Relaxed surfaces of BaZnLi4 (Pmmm)

Miller indices refer to the conventional cell with roughly a = 6.2 Å, b = 10.6 Å, c = 4.7 Å. A slab's termination, or an adsorbate's site, needn't be the most stable one. Unless it was free, the lattice is the bulk crystal's, which may come from another functional.

A (110) slab (4 Ba, 16 Li and 4 Zn atoms), relaxed in RPBE with the first 10 atoms held:
24
Lattice="4.7924 0 0 0 12.5266 0 0 0 24.9007" pbc="T T F"
Li 2.396 12.455 11.42
Ba 0 3.035 11.527
Ba 0 9.299 11.527
Li 2.396 6.142 11.633
Zn 0 6.185 13.288
Li 0 12.484 13.267
Li 2.396 1.525 14.244
Li 2.396 4.553 14.211
Li 2.396 7.581 14.177
Li 2.396 10.816 14.211
Li 0 9.72 7.902
Zn 0 2.777 8.371
Li 2.396 4.358 8.691
Li 2.396 1.325 8.82
Li 2.396 7.78 8.794
Li 2.396 10.921 9.066
Li 0 6.053 9.558
Zn 0 12.409 9.712
Zn 0 2.916 15.048
Li 0 9.175 15.099
Li 2.396 2.974 16.665
Ba 0 5.935 16.761
Li 2.396 9.228 16.921
Ba 0 12.507 16.907

A (110) slab (4 Ba, 16 Li and 4 Zn atoms), relaxed in RPBE with the first 14 atoms held:
24
Lattice="4.7924 0 0 0 12.5266 0 0 0 24.9007" pbc="T T F"
Li 0 9.72 6.652
Zn 0 2.777 7.121
Li 2.396 4.358 7.441
Li 2.396 7.78 7.544
Li 2.396 1.325 7.57
Li 2.396 10.921 7.816
Li 0 6.053 8.308
Zn 0 12.409 8.462
Li 2.396 12.455 10.17
Ba 0 3.035 10.277
Ba 0 9.299 10.277
Li 2.396 6.142 10.383
Zn 0 6.185 12.038
Li 0 12.484 12.017
Li 2.396 4.55 12.927
Li 2.396 1.494 13.007
Li 2.396 7.556 13
Li 2.396 10.882 13.085
Zn 0 2.905 13.792
Li 0 9.186 13.879
Li 2.396 2.979 15.394
Ba 0 5.916 15.519
Ba 0 0.008 15.704
Li 2.396 9.226 15.73

A (110) slab with N added as an adsorbate (8 Ba, 32 Li, 1 N and 8 Zn atoms), relaxed in RPBE with the first 28 atoms held:
49
Lattice="9.5847 0 0 0 12.5266 0 0 0 24.9007" pbc="T T F"
Li 0 9.72 6.652
Li 4.792 9.72 6.652
Zn 0 2.777 7.121
Zn 4.792 2.777 7.121
Li 2.396 4.358 7.441
Li 7.189 4.358 7.441
Li 2.396 7.78 7.544
Li 7.189 7.78 7.544
Li 2.396 1.325 7.57
Li 7.189 1.325 7.57
Li 2.396 10.921 7.816
Li 7.189 10.921 7.816
Li 0 6.053 8.308
Li 4.792 6.053 8.308
Zn 0 12.409 8.462
Zn 4.792 12.409 8.462
Li 2.396 12.455 10.17
Li 7.189 12.455 10.17
Ba 0 3.035 10.277
Ba 4.792 3.035 10.277
Ba 0 9.299 10.277
Ba 4.792 9.299 10.277
Li 2.396 6.142 10.383
Li 7.189 6.142 10.383
Zn 0 6.185 12.038
Zn 4.792 6.185 12.038
Li 0 12.484 12.017
Li 4.792 12.484 12.017
Li 2.396 1.478 12.94
Li 2.396 4.568 12.93
Li 7.189 1.555 13.044
Li 2.396 7.586 13.033
Li 2.396 10.887 13.049
Li 7.189 4.682 13.113
Li 7.189 10.857 13.058
Li 7.189 7.152 13.584
Zn 0.066 2.868 13.704
Zn 4.727 2.868 13.704
Li 4.814 9.223 13.877
Li 9.563 9.223 13.877
N 7.189 5.53 14.923
Li 2.396 2.992 15.335
Li 7.189 3.536 15.271
Ba 4.824 0.086 15.662
Ba 9.553 0.086 15.662
Ba 4.948 5.915 15.703
Ba 9.429 5.915 15.703
Li 2.396 9.339 15.691
Li 7.189 9.432 15.803

A (110) slab with N added as an adsorbate (8 Ba, 32 Li, 1 N and 8 Zn atoms), relaxed in RPBE with the first 28 atoms held:
49
Lattice="9.5847 0 0 0 12.5266 0 0 0 24.9007" pbc="T T F"
Li 0 9.72 6.652
Li 4.792 9.72 6.652
Zn 0 2.777 7.121
Zn 4.792 2.777 7.121
Li 2.396 4.358 7.441
Li 7.189 4.358 7.441
Li 2.396 7.78 7.544
Li 7.189 7.78 7.544
Li 2.396 1.325 7.57
Li 7.189 1.325 7.57
Li 2.396 10.921 7.816
Li 7.189 10.921 7.816
Li 0 6.053 8.308
Li 4.792 6.053 8.308
Zn 0 12.409 8.462
Zn 4.792 12.409 8.462
Li 2.396 12.455 10.17
Li 7.189 12.455 10.17
Ba 0 3.035 10.277
Ba 4.792 3.035 10.277
Ba 0 9.299 10.277
Ba 4.792 9.299 10.277
Li 2.396 6.142 10.383
Li 7.189 6.142 10.383
Zn 0 6.185 12.038
Zn 4.792 6.185 12.038
Li 0 12.484 12.017
Li 4.792 12.484 12.017
Li 2.396 4.625 12.882
Li 2.396 1.518 12.977
Li 7.189 4.497 12.958
Li 2.396 7.595 12.988
Li 7.189 7.588 12.987
Li 2.396 10.881 13.082
Li 7.189 1.355 13.168
Zn 0.074 3.045 13.679
Zn 4.718 3.045 13.679
Li 7.189 11.337 13.696
Li 4.838 9.208 13.863
Li 9.539 9.208 13.863
N 7.189 0.462 14.943
Li 7.189 2.474 15.297
Li 2.396 3.044 15.345
Ba 4.829 5.906 15.5
Ba 9.548 5.906 15.5
Li 2.396 9.191 15.671
Ba 4.964 0.075 15.809
Ba 9.413 0.075 15.809
Li 7.189 9.065 15.813

A (110) slab (8 Ba, 32 Li and 8 Zn atoms), relaxed in RPBE with the first 28 atoms held:
48
Lattice="9.5847 0 0 0 12.5266 0 0 0 24.9007" pbc="T T F"
Li 0 9.72 6.652
Li 4.792 9.72 6.652
Zn 0 2.777 7.121
Zn 4.792 2.777 7.121
Li 2.396 4.358 7.441
Li 7.189 4.358 7.441
Li 2.396 7.78 7.544
Li 7.189 7.78 7.544
Li 2.396 1.325 7.57
Li 7.189 1.325 7.57
Li 2.396 10.921 7.816
Li 7.189 10.921 7.816
Li 0 6.053 8.308
Li 4.792 6.053 8.308
Zn 0 12.409 8.462
Zn 4.792 12.409 8.462
Li 2.396 12.455 10.17
Li 7.189 12.455 10.17
Ba 0 3.035 10.277
Ba 4.792 3.035 10.277
Ba 0 9.299 10.277
Ba 4.792 9.299 10.277
Li 2.396 6.142 10.383
Li 7.189 6.142 10.383
Zn 0 6.185 12.038
Zn 4.792 6.185 12.038
Li 0 12.484 12.017
Li 4.792 12.484 12.017
Li 2.396 4.596 12.933
Li 7.189 4.594 12.931
Li 2.396 1.54 13.006
Li 7.189 1.54 13
Li 2.396 7.605 12.99
Li 7.189 7.606 12.987
Li 2.396 10.918 13.066
Li 7.189 10.915 13.063
Zn 0.003 3.001 13.781
Zn 4.79 3.001 13.781
Li 0.002 9.266 13.861
Li 4.791 9.266 13.861
Li 7.189 3.048 15.384
Li 2.396 3.05 15.393
Ba 0.001 6.003 15.526
Ba 4.792 6.003 15.526
Ba 0.003 0.077 15.672
Ba 4.789 0.077 15.672
Li 2.396 9.299 15.699
Li 7.189 9.299 15.696
